Relaxed structures from a DFT study of the Sc adatom on Al-terminated L12 Al3Sc(210)

They can include metastable forms and reference structures, such as a clean host or a free molecule. Learned potentials proposed many of the starting structures, and made any amorphous part.

A slab (Al68Sc21), relaxed in r2SCAN with the first 32 atoms held:
89
Lattice="8.1733 -9.138 0 8.1733 9.138 0 0 0 24" pbc="T T F"
Al 8.173 -6.397 6.5
Al 2.043 -1.828 6.5
Al 6.13 -1.828 6.5
Al 10.217 -1.828 6.5
Al 14.303 -1.828 6.5
Al 4.087 2.741 6.5
Al 8.173 2.741 6.5
Al 12.26 2.741 6.5
Sc 4.087 -3.655 7.414
Sc 8.173 -3.655 7.414
Sc 12.26 -3.655 7.414
Al 2.043 0.914 7.414
Al 6.13 0.914 7.414
Al 10.217 0.914 7.414
Al 14.303 0.914 7.414
Sc 8.173 5.483 7.414
Al 6.13 -5.483 8.328
Al 10.217 -5.483 8.328
Al 4.087 -0.914 8.328
Al 8.173 -0.914 8.328
Al 12.26 -0.914 8.328
Al 6.13 3.655 8.328
Al 10.217 3.655 8.328
Al 8.173 8.224 8.328
Sc 8.173 -7.31 9.241
Al 6.13 -2.741 9.241
Al 10.217 -2.741 9.241
Sc 4.087 1.828 9.241
Sc 8.173 1.828 9.241
Sc 12.26 1.828 9.241
Al 6.13 6.397 9.241
Al 10.217 6.397 9.241
Al 4.087 -4.561 10.151
Al 8.175 -4.561 10.154
Al 12.26 -4.564 10.16
Al 2.05 -0.012 10.161
Al 6.123 -0.012 10.161
Al 10.216 -0.009 10.156
Al 14.304 -0.009 10.156
Al 8.171 4.577 10.154
Al 6.131 -6.408 11.079
Al 10.222 -6.403 11.081
Sc 4.087 -1.837 11.115
Sc 8.168 -1.824 11.116
Sc 12.26 -1.819 11.119
Al 6.125 2.735 11.081
Al 10.216 2.73 11.079
Sc 8.179 7.315 11.116
Al 8.182 -8.219 12.048
Al 6.13 -3.629 12.046
Al 10.214 -3.623 12.04
Al 4.087 0.909 12.038
Al 8.165 0.919 12.048
Al 6.133 5.515 12.04
Al 10.217 5.51 12.046
Al 12.26 0.92 12.051
Sc 8.18 -5.455 12.843
Sc 8.166 3.683 12.843
Sc 12.26 3.681 12.829
Sc 4.087 3.682 12.864
Al 2.055 -0.907 12.992
Al 6.119 -0.907 12.992
Al 10.204 -0.903 12.999
Al 14.316 -0.903 12.999
Al 8.144 -2.764 13.942
Al 12.26 -2.72 13.85
Al 2.059 1.871 13.935
Al 6.115 1.871 13.935
Al 10.22 1.857 13.921
Al 14.299 1.857 13.921
Al 8.203 6.374 13.942
Al 4.087 -2.77 13.963
Al 10.183 -4.555 14.819
Al 6.116 -4.539 14.799
Al 6.164 4.583 14.819
Al 10.23 4.599 14.799
Sc 0.028 0.015 14.871
Sc 4.087 0.02 14.883
Sc 8.146 0.015 14.871
Sc 12.26 -0.027 14.919
Al 8.119 -6.303 15.57
Al 10.149 -1.969 15.62
Al 14.371 -1.968 15.62
Al 2.048 -1.938 15.626
Al 6.125 -1.938 15.626
Al 8.228 2.835 15.57
Al 12.26 2.838 15.564
Al 4.087 2.857 15.669
Sc 12.26 -3.583 16.538

A slab (Al68Sc21), relaxed in r2SCAN with the first 32 atoms held:
89
Lattice="8.1733 -9.138 0 8.1733 9.138 0 0 0 24" pbc="T T F"
Al 8.173 -6.397 6.5
Al 2.043 -1.828 6.5
Al 6.13 -1.828 6.5
Al 10.217 -1.828 6.5
Al 14.303 -1.828 6.5
Al 4.087 2.741 6.5
Al 8.173 2.741 6.5
Al 12.26 2.741 6.5
Sc 4.087 -3.655 7.414
Sc 8.173 -3.655 7.414
Sc 12.26 -3.655 7.414
Al 2.043 0.914 7.414
Al 6.13 0.914 7.414
Al 10.217 0.914 7.414
Al 14.303 0.914 7.414
Sc 8.173 5.483 7.414
Al 6.13 -5.483 8.328
Al 10.217 -5.483 8.328
Al 4.087 -0.914 8.328
Al 8.173 -0.914 8.328
Al 12.26 -0.914 8.328
Al 6.13 3.655 8.328
Al 10.217 3.655 8.328
Al 8.173 8.224 8.328
Sc 8.173 -7.31 9.241
Al 6.13 -2.741 9.241
Al 10.217 -2.741 9.241
Sc 4.087 1.828 9.241
Sc 8.173 1.828 9.241
Sc 12.26 1.828 9.241
Al 6.13 6.397 9.241
Al 10.217 6.397 9.241
Al 6.138 -0.014 10.148
Al 4.089 -4.563 10.15
Al 8.172 -4.572 10.19
Al 12.259 -4.558 10.16
Al 2.043 -0.008 10.168
Al 10.215 -0.008 10.158
Al 14.3 -0.004 10.156
Al 8.17 4.58 10.153
Al 6.139 -6.39 11.095
Al 10.209 -6.372 11.052
Sc 4.09 -1.835 11.103
Sc 8.171 -1.821 11.124
Sc 12.269 -1.814 11.116
Al 6.135 2.733 11.076
Al 10.206 2.731 11.075
Sc 8.164 7.308 11.114
Al 8.142 -8.219 12.039
Al 6.132 -3.637 12.033
Al 10.224 -3.629 12.009
Al 4.133 0.896 12.025
Al 12.264 0.925 12.05
Al 6.132 5.521 12.047
Al 10.206 5.514 12.038
Al 8.168 0.916 12.055
Sc 4.108 3.682 12.845
Sc 8.167 3.69 12.835
Sc 12.224 3.698 12.823
Sc 8.197 -5.48 12.999
Al 2.046 -0.936 12.978
Al 6.114 -0.915 13.021
Al 10.223 -0.912 13.014
Al 14.317 -0.888 13.006
Al 2.091 1.737 13.606
Al 4.066 -2.742 13.946
Al 8.171 -2.733 13.858
Al 6.139 1.857 13.935
Al 10.193 1.864 13.922
Al 14.256 1.887 13.915
Al 12.324 -2.716 13.952
Al 8.173 6.401 13.966
Al 10.384 -4.409 14.709
Al 6.013 -4.537 14.751
Al 6.176 4.643 14.822
Al 10.19 4.625 14.794
Sc 8.222 -9.037 14.887
Sc 8.164 -0.025 14.92
Sc 12.259 0.039 14.887
Sc 4.038 0.061 14.914
Al 2.027 -1.915 15.619
Al 14.337 -1.864 15.637
Al 12.185 2.834 15.581
Al 4.264 2.928 15.633
Al 8.153 2.851 15.574
Al 6.096 -1.99 15.665
Al 10.25 -1.945 15.666
Al 9.808 -6.612 16.043
Sc 8.227 -3.895 16.403

A slab (Al68Sc21), relaxed in r2SCAN with the first 32 atoms held:
89
Lattice="8.1733 -9.138 0 8.1733 9.138 0 0 0 24" pbc="T T F"
Al 8.173 -6.397 6.5
Al 2.043 -1.828 6.5
Al 6.13 -1.828 6.5
Al 10.217 -1.828 6.5
Al 14.303 -1.828 6.5
Al 4.087 2.741 6.5
Al 8.173 2.741 6.5
Al 12.26 2.741 6.5
Sc 4.087 -3.655 7.414
Sc 8.173 -3.655 7.414
Sc 12.26 -3.655 7.414
Al 2.043 0.914 7.414
Al 6.13 0.914 7.414
Al 10.217 0.914 7.414
Al 14.303 0.914 7.414
Sc 8.173 5.483 7.414
Al 6.13 -5.483 8.328
Al 10.217 -5.483 8.328
Al 4.087 -0.914 8.328
Al 8.173 -0.914 8.328
Al 12.26 -0.914 8.328
Al 6.13 3.655 8.328
Al 10.217 3.655 8.328
Al 8.173 8.224 8.328
Sc 8.173 -7.31 9.241
Al 6.13 -2.741 9.241
Al 10.217 -2.741 9.241
Sc 4.087 1.828 9.241
Sc 8.173 1.828 9.241
Sc 12.26 1.828 9.241
Al 6.13 6.397 9.241
Al 10.217 6.397 9.241
Al 4.089 -4.566 10.157
Al 8.173 -4.563 10.207
Al 12.254 -4.56 10.166
Al 2.046 -0.007 10.158
Al 6.144 -0.011 10.156
Al 10.212 -0.013 10.164
Al 14.293 -0.015 10.157
Al 8.172 4.573 10.153
Al 10.203 -6.359 11.05
Al 6.139 -6.391 11.08
Sc 4.098 -1.833 11.095
Sc 12.246 -1.839 11.128
Al 6.13 2.741 11.081
Al 10.215 2.73 11.081
Sc 8.172 7.293 11.102
Sc 8.176 -1.821 11.152
Al 8.159 -8.235 11.992
Al 4.128 0.909 12.016
Al 12.245 0.905 12.046
Al 10.22 5.509 12.036
Al 6.136 -3.621 12.054
Al 10.197 -3.623 12.105
Al 8.178 0.92 12.061
Al 6.128 5.516 12.054
Sc 8.171 3.692 12.842
Sc 12.243 3.691 12.832
Al 2.054 -0.928 12.945
Sc 4.099 3.701 12.854
Sc 8.157 -5.488 12.996
Al 6.113 -0.878 13.009
Al 10.23 -0.884 13.036
Al 14.304 -0.911 12.973
Al 2.085 1.78 13.597
Al 14.28 1.796 13.75
Al 4.069 -2.716 13.941
Al 6.132 1.891 13.94
Al 8.185 6.39 13.947
Al 12.271 -2.742 14.028
Al 10.23 1.912 13.991
Al 8.171 -2.754 14.073
Al 6.023 -4.379 14.747
Sc 8.234 -9.06 14.804
Al 10.216 4.637 14.789
Al 6.162 4.654 14.825
Al 10.228 -4.487 14.874
Sc 4.009 0.104 14.889
Sc 8.17 0.055 14.909
Sc 12.312 0.087 14.927
Al 2.033 -1.903 15.597
Al 10.241 -1.856 15.65
Al 6.067 -1.82 15.63
Al 14.368 -1.849 15.611
Al 4.199 2.95 15.63
Al 8.147 2.902 15.594
Al 12.321 2.953 15.633
Al 9.91 -6.941 16.144
Sc 6.965 -6.506 16.271

A slab (Al68Sc21), relaxed in r2SCAN with the first 32 atoms held:
89
Lattice="8.1733 -9.138 0 8.1733 9.138 0 0 0 24" pbc="T T F"
Al 8.173 -6.397 6.5
Al 2.043 -1.828 6.5
Al 6.13 -1.828 6.5
Al 10.217 -1.828 6.5
Al 14.303 -1.828 6.5
Al 4.087 2.741 6.5
Al 8.173 2.741 6.5
Al 12.26 2.741 6.5
Sc 4.087 -3.655 7.414
Sc 8.173 -3.655 7.414
Sc 12.26 -3.655 7.414
Al 2.043 0.914 7.414
Al 6.13 0.914 7.414
Al 10.217 0.914 7.414
Al 14.303 0.914 7.414
Sc 8.173 5.483 7.414
Al 6.13 -5.483 8.328
Al 10.217 -5.483 8.328
Al 4.087 -0.914 8.328
Al 8.173 -0.914 8.328
Al 12.26 -0.914 8.328
Al 6.13 3.655 8.328
Al 10.217 3.655 8.328
Al 8.173 8.224 8.328
Sc 8.173 -7.31 9.241
Al 6.13 -2.741 9.241
Al 10.217 -2.741 9.241
Sc 4.087 1.828 9.241
Sc 8.173 1.828 9.241
Sc 12.26 1.828 9.241
Al 6.13 6.397 9.241
Al 10.217 6.397 9.241
Al 4.09 -4.558 10.152
Al 8.173 -4.565 10.168
Al 12.26 -4.565 10.168
Al 2.043 -0.013 10.154
Al 6.139 -0.013 10.159
Al 10.217 -0.017 10.161
Al 14.294 -0.013 10.159
Al 8.17 4.58 10.152
Al 6.123 -6.401 11.076
Al 10.217 -6.396 11.068
Sc 4.097 -1.833 11.116
Sc 8.183 -1.839 11.136
Sc 12.25 -1.839 11.136
Al 6.137 2.737 11.076
Al 10.217 2.736 11.074
Sc 8.163 7.305 11.116
Al 8.165 -8.226 12.017
Al 4.095 0.912 12.017
Al 8.192 0.914 12.045
Al 12.241 0.914 12.045
Al 6.134 -3.627 12.05
Al 10.217 -3.642 12.089
Al 6.126 5.511 12.05
Al 10.217 5.532 12.051
Sc 8.198 3.704 12.831
Sc 12.235 3.704 12.831
Sc 8.158 -5.47 12.854
Sc 4.102 3.668 12.854
Al 2.043 -0.896 12.958
Al 6.146 -0.902 12.987
Al 10.217 -0.915 13.017
Al 14.287 -0.902 12.987
Al 2.043 1.833 13.814
Al 6.178 1.891 13.875
Al 10.217 1.881 13.936
Al 14.256 1.891 13.875
Al 8.183 -2.8 14.013
Al 12.25 -2.801 14.013
Al 4.07 -2.733 13.974
Al 8.19 6.405 13.974
Sc 8.136 -9.059 14.823
Al 6.074 -4.499 14.778
Sc 4.124 0.078 14.823
Al 6.186 4.639 14.778
Al 10.217 4.649 14.823
Al 10.216 -4.647 14.948
Sc 8.184 0.016 14.898
Sc 12.249 0.016 14.898
Al 10.217 -1.951 15.642
Al 6.118 -1.901 15.611
Al 14.315 -1.901 15.611
Al 2.043 -1.792 15.609
Al 8.185 2.876 15.574
Al 12.248 2.876 15.574
Al 7.943 -6.23 15.651
Al 4.317 2.908 15.652
Sc 2.043 1.698 16.676

A slab (Al68Sc21), relaxed in r2SCAN with the first 32 atoms held:
89
Lattice="8.1733 -9.138 0 8.1733 9.138 0 0 0 24" pbc="T T F"
Al 8.173 -6.397 6.5
Al 2.043 -1.828 6.5
Al 6.13 -1.828 6.5
Al 10.217 -1.828 6.5
Al 14.303 -1.828 6.5
Al 4.087 2.741 6.5
Al 8.173 2.741 6.5
Al 12.26 2.741 6.5
Sc 4.087 -3.655 7.414
Sc 8.173 -3.655 7.414
Sc 12.26 -3.655 7.414
Al 2.043 0.914 7.414
Al 6.13 0.914 7.414
Al 10.217 0.914 7.414
Al 14.303 0.914 7.414
Sc 8.173 5.483 7.414
Al 6.13 -5.483 8.328
Al 10.217 -5.483 8.328
Al 4.087 -0.914 8.328
Al 8.173 -0.914 8.328
Al 12.26 -0.914 8.328
Al 6.13 3.655 8.328
Al 10.217 3.655 8.328
Al 8.173 8.224 8.328
Sc 8.173 -7.31 9.241
Al 6.13 -2.741 9.241
Al 10.217 -2.741 9.241
Sc 4.087 1.828 9.241
Sc 8.173 1.828 9.241
Sc 12.26 1.828 9.241
Al 6.13 6.397 9.241
Al 10.217 6.397 9.241
Al 4.087 -4.559 10.149
Al 2.032 -0.014 10.141
Al 6.141 -0.014 10.141
Al 8.181 -4.562 10.159
Al 12.26 -4.565 10.179
Al 10.22 -0.013 10.161
Al 14.3 -0.014 10.161
Al 8.165 4.575 10.16
Al 6.131 -6.408 11.077
Al 10.215 -6.395 11.08
Sc 4.087 -1.824 11.107
Sc 8.191 -1.838 11.129
Sc 12.26 -1.829 11.128
Al 6.132 2.743 11.08
Al 10.215 2.731 11.078
Sc 8.156 7.3 11.13
Al 4.087 0.929 11.942
Al 8.152 -8.222 12.042
Al 6.131 -3.634 12.035
Al 8.194 0.916 12.043
Al 10.216 5.504 12.036
Al 10.229 -3.632 12.077
Al 12.26 0.91 12.051
Al 6.118 5.505 12.078
Sc 8.16 -5.441 12.847
Sc 8.187 3.696 12.849
Sc 12.26 3.671 12.825
Al 1.993 -0.924 12.949
Al 6.179 -0.923 12.948
Sc 4.087 3.645 12.902
Al 10.227 -0.91 13.014
Al 14.293 -0.911 13.014
Al 4.088 -2.795 13.88
Al 2.003 1.883 13.888
Al 6.168 1.881 13.89
Al 10.225 1.882 13.942
Al 14.295 1.882 13.941
Al 8.164 -2.764 14.019
Al 12.26 -2.78 13.989
Al 8.183 6.373 14.023
Sc 4.083 0.023 14.548
Al 10.233 -4.557 14.841
Al 6.107 -4.513 14.805
Al 6.112 4.58 14.842
Al 10.241 4.626 14.807
Sc 8.157 -9.108 14.889
Sc 8.19 0.03 14.89
Sc 12.26 0.017 14.908
Al 8.16 -6.264 15.592
Al 2.188 -1.875 15.615
Al 5.995 -1.876 15.612
Al 10.217 -1.932 15.637
Al 14.302 -1.932 15.638
Al 4.087 2.635 15.643
Al 8.185 2.872 15.594
Al 12.26 2.869 15.583
Sc 4.124 -0.061 17.244

A slab (Al68Sc21), relaxed in r2SCAN with the first 32 atoms held:
89
Lattice="8.1733 -9.138 0 8.1733 9.138 0 0 0 24" pbc="T T F"
Al 8.173 -6.397 6.5
Al 2.043 -1.828 6.5
Al 6.13 -1.828 6.5
Al 10.217 -1.828 6.5
Al 14.303 -1.828 6.5
Al 4.087 2.741 6.5
Al 8.173 2.741 6.5
Al 12.26 2.741 6.5
Sc 4.087 -3.655 7.414
Sc 8.173 -3.655 7.414
Sc 12.26 -3.655 7.414
Al 2.043 0.914 7.414
Al 6.13 0.914 7.414
Al 10.217 0.914 7.414
Al 14.303 0.914 7.414
Sc 8.173 5.483 7.414
Al 6.13 -5.483 8.328
Al 10.217 -5.483 8.328
Al 4.087 -0.914 8.328
Al 8.173 -0.914 8.328
Al 12.26 -0.914 8.328
Al 6.13 3.655 8.328
Al 10.217 3.655 8.328
Al 8.173 8.224 8.328
Sc 8.173 -7.31 9.241
Al 6.13 -2.741 9.241
Al 10.217 -2.741 9.241
Sc 4.087 1.828 9.241
Sc 8.173 1.828 9.241
Sc 12.26 1.828 9.241
Al 6.13 6.397 9.241
Al 10.217 6.397 9.241
Al 4.082 -4.563 10.147
Al 8.179 -4.567 10.163
Al 12.258 -4.562 10.204
Al 2.033 -0.007 10.152
Al 6.138 -0.01 10.172
Al 10.226 -0.016 10.151
Al 14.298 -0.01 10.151
Al 8.167 4.575 10.159
Al 6.124 -6.404 11.084
Al 10.23 -6.381 11.081
Sc 8.188 -1.853 11.14
Sc 4.076 -1.832 11.09
Sc 12.264 -1.814 11.14
Al 10.215 2.736 11.067
Al 6.12 2.767 11.053
Sc 8.165 7.306 11.114
Al 8.149 -8.224 12.02
Al 6.109 -3.625 12.023
Al 4.072 0.911 12.002
Al 8.217 0.888 12.031
Al 10.207 5.514 12.037
Al 10.248 -3.625 12.063
Al 12.257 0.921 12.062
Al 6.121 5.514 12.068
Sc 8.199 3.687 12.837
Sc 12.224 3.687 12.821
Sc 8.149 -5.435 12.876
Al 2.044 -0.89 12.962
Al 6.119 -0.933 12.968
Al 10.214 -0.89 13.039
Al 14.314 -0.873 13.006
Sc 4.106 3.643 12.999
Al 6.183 1.762 13.607
Al 1.968 1.837 13.731
Al 4.063 -2.723 13.919
Al 12.271 -2.73 14.044
Al 10.221 1.893 14.002
Al 14.337 1.919 13.965
Al 8.196 6.394 13.98
Al 8.149 -2.783 14.076
Al 5.998 -4.437 14.722
Al 10.253 -4.393 14.774
Sc 0.051 0.055 14.848
Sc 4.077 0.135 14.849
Al 10.239 4.64 14.817
Al 6.181 4.725 14.801
Sc 8.087 0.074 14.907
Sc 12.294 0.075 14.91
Al 2.081 -1.89 15.608
Al 6.041 -1.864 15.616
Al 14.352 -1.835 15.626
Al 8.156 2.943 15.598
Al 12.316 2.915 15.615
Al 10.199 -1.805 15.654
Sc 8.12 -5.93 15.908
Al 5.583 2.438 16.039
Al 2.847 2.573 16.069

A slab (Al68Sc21), relaxed in r2SCAN with the first 32 atoms held:
89
Lattice="8.1733 -9.138 0 8.1733 9.138 0 0 0 24" pbc="T T F"
Al 8.173 -6.397 6.5
Al 2.043 -1.828 6.5
Al 6.13 -1.828 6.5
Al 10.217 -1.828 6.5
Al 14.303 -1.828 6.5
Al 4.087 2.741 6.5
Al 8.173 2.741 6.5
Al 12.26 2.741 6.5
Sc 4.087 -3.655 7.414
Sc 8.173 -3.655 7.414
Sc 12.26 -3.655 7.414
Al 2.043 0.914 7.414
Al 6.13 0.914 7.414
Al 10.217 0.914 7.414
Al 14.303 0.914 7.414
Sc 8.173 5.483 7.414
Al 6.13 -5.483 8.328
Al 10.217 -5.483 8.328
Al 4.087 -0.914 8.328
Al 8.173 -0.914 8.328
Al 12.26 -0.914 8.328
Al 6.13 3.655 8.328
Al 10.217 3.655 8.328
Al 8.173 8.224 8.328
Sc 8.173 -7.31 9.241
Al 6.13 -2.741 9.241
Al 10.217 -2.741 9.241
Sc 4.087 1.828 9.241
Sc 8.173 1.828 9.241
Sc 12.26 1.828 9.241
Al 6.13 6.397 9.241
Al 10.217 6.397 9.241
Al 4.089 -4.561 10.154
Al 8.173 -4.564 10.16
Al 12.258 -4.561 10.154
Al 2.037 -0.012 10.161
Al 6.129 -0.009 10.156
Al 10.218 -0.009 10.156
Al 14.31 -0.012 10.161
Al 8.173 4.577 10.151
Al 6.135 -6.403 11.081
Al 10.212 -6.403 11.081
Sc 4.081 -1.824 11.116
Sc 8.173 -1.819 11.118
Sc 12.265 -1.824 11.116
Al 6.129 2.73 11.079
Al 10.217 2.73 11.079
Sc 8.173 7.301 11.115
Al 8.173 -8.229 12.038
Al 6.127 -3.623 12.039
Al 10.219 -3.624 12.039
Al 4.078 0.919 12.048
Al 12.268 0.919 12.048
Al 6.13 5.509 12.045
Al 10.216 5.509 12.046
Al 8.173 0.92 12.051
Sc 4.08 3.683 12.842
Sc 8.173 3.681 12.829
Sc 12.267 3.683 12.842
Sc 8.173 -5.456 12.864
Al 2.032 -0.907 12.991
Al 6.118 -0.903 12.999
Al 10.229 -0.903 12.999
Al 14.315 -0.908 12.991
Al 8.173 -2.72 13.85
Al 4.057 -2.764 13.941
Al 12.29 -2.764 13.942
Al 2.028 1.871 13.935
Al 6.134 1.857 13.921
Al 10.213 1.857 13.921
Al 14.318 1.871 13.934
Al 8.173 6.367 13.963
Al 6.096 -4.555 14.819
Al 10.251 -4.555 14.819
Al 6.144 4.599 14.798
Al 10.203 4.599 14.798
Sc 8.173 -9.118 14.883
Sc 4.059 0.015 14.871
Sc 8.173 -0.027 14.919
Sc 12.287 0.014 14.871
Al 6.062 -1.969 15.619
Al 10.284 -1.969 15.619
Al 2.038 -1.938 15.626
Al 14.308 -1.939 15.626
Al 4.14 2.834 15.57
Al 8.173 2.838 15.564
Al 12.207 2.834 15.57
Al 8.172 -6.281 15.669
Sc 8.173 -3.583 16.538

A slab (Al68Sc21), relaxed in r2SCAN with the first 32 atoms held:
89
Lattice="8.1733 -9.138 0 8.1733 9.138 0 0 0 24" pbc="T T F"
Al 8.173 -6.397 6.5
Al 2.043 -1.828 6.5
Al 6.13 -1.828 6.5
Al 10.217 -1.828 6.5
Al 14.303 -1.828 6.5
Al 4.087 2.741 6.5
Al 8.173 2.741 6.5
Al 12.26 2.741 6.5
Sc 4.087 -3.655 7.414
Sc 8.173 -3.655 7.414
Sc 12.26 -3.655 7.414
Al 2.043 0.914 7.414
Al 6.13 0.914 7.414
Al 10.217 0.914 7.414
Al 14.303 0.914 7.414
Sc 8.173 5.483 7.414
Al 6.13 -5.483 8.328
Al 10.217 -5.483 8.328
Al 4.087 -0.914 8.328
Al 8.173 -0.914 8.328
Al 12.26 -0.914 8.328
Al 6.13 3.655 8.328
Al 10.217 3.655 8.328
Al 8.173 8.224 8.328
Sc 8.173 -7.31 9.241
Al 6.13 -2.741 9.241
Al 10.217 -2.741 9.241
Sc 4.087 1.828 9.241
Sc 8.173 1.828 9.241
Sc 12.26 1.828 9.241
Al 6.13 6.397 9.241
Al 10.217 6.397 9.241
Al 4.084 -4.561 10.152
Al 8.165 -4.563 10.151
Al 2.043 -0.014 10.166
Al 6.125 -0.013 10.162
Al 10.217 -0.007 10.163
Al 14.308 -0.013 10.162
Al 4.095 4.575 10.151
Al 8.176 4.577 10.152
Al 6.12 -6.411 11.072
Al 10.217 -6.415 11.07
Sc 4.085 -1.833 11.118
Sc 8.172 -1.823 11.128
Sc 12.261 -1.823 11.128
Al 6.14 2.727 11.072
Al 10.216 2.727 11.079
Sc 8.175 7.306 11.118
Al 8.16 -8.235 12.045
Al 6.123 -3.625 12.044
Al 10.217 -3.633 11.979
Al 4.101 0.903 12.045
Al 6.137 5.514 12.043
Al 8.173 0.911 12.063
Al 12.26 0.911 12.062
Al 10.216 5.514 12.051
Sc 8.147 -5.475 12.814
Sc 4.114 3.663 12.814
Sc 8.179 3.682 12.834
Sc 12.254 3.682 12.834
Al 10.216 -0.953 13.046
Al 2.043 -0.898 12.996
Al 6.117 -0.904 13.009
Al 14.316 -0.904 13.009
Al 2.044 1.884 13.898
Al 10.217 1.851 13.919
Al 4.081 -2.759 13.973
Al 8.141 -2.771 13.965
Al 12.293 -2.771 13.965
Al 6.115 1.897 13.997
Al 14.318 1.898 13.996
Al 8.179 6.379 13.973
Al 10.217 -4.516 14.546
Al 6.108 -4.524 14.766
Al 6.152 4.615 14.766
Al 10.216 4.614 14.793
Sc 8.184 -9.097 14.894
Sc 4.076 0.04 14.894
Sc 8.157 0.005 14.906
Sc 12.277 0.005 14.906
Al 2.043 -1.909 15.624
Al 6.117 -1.93 15.635
Al 14.317 -1.93 15.635
Al 8.213 2.852 15.572
Al 12.221 2.853 15.572
Al 8.261 -6.118 15.654
Al 10.217 -2.057 15.704
Al 3.999 3.019 15.654
Sc 10.218 -4.642 17.23
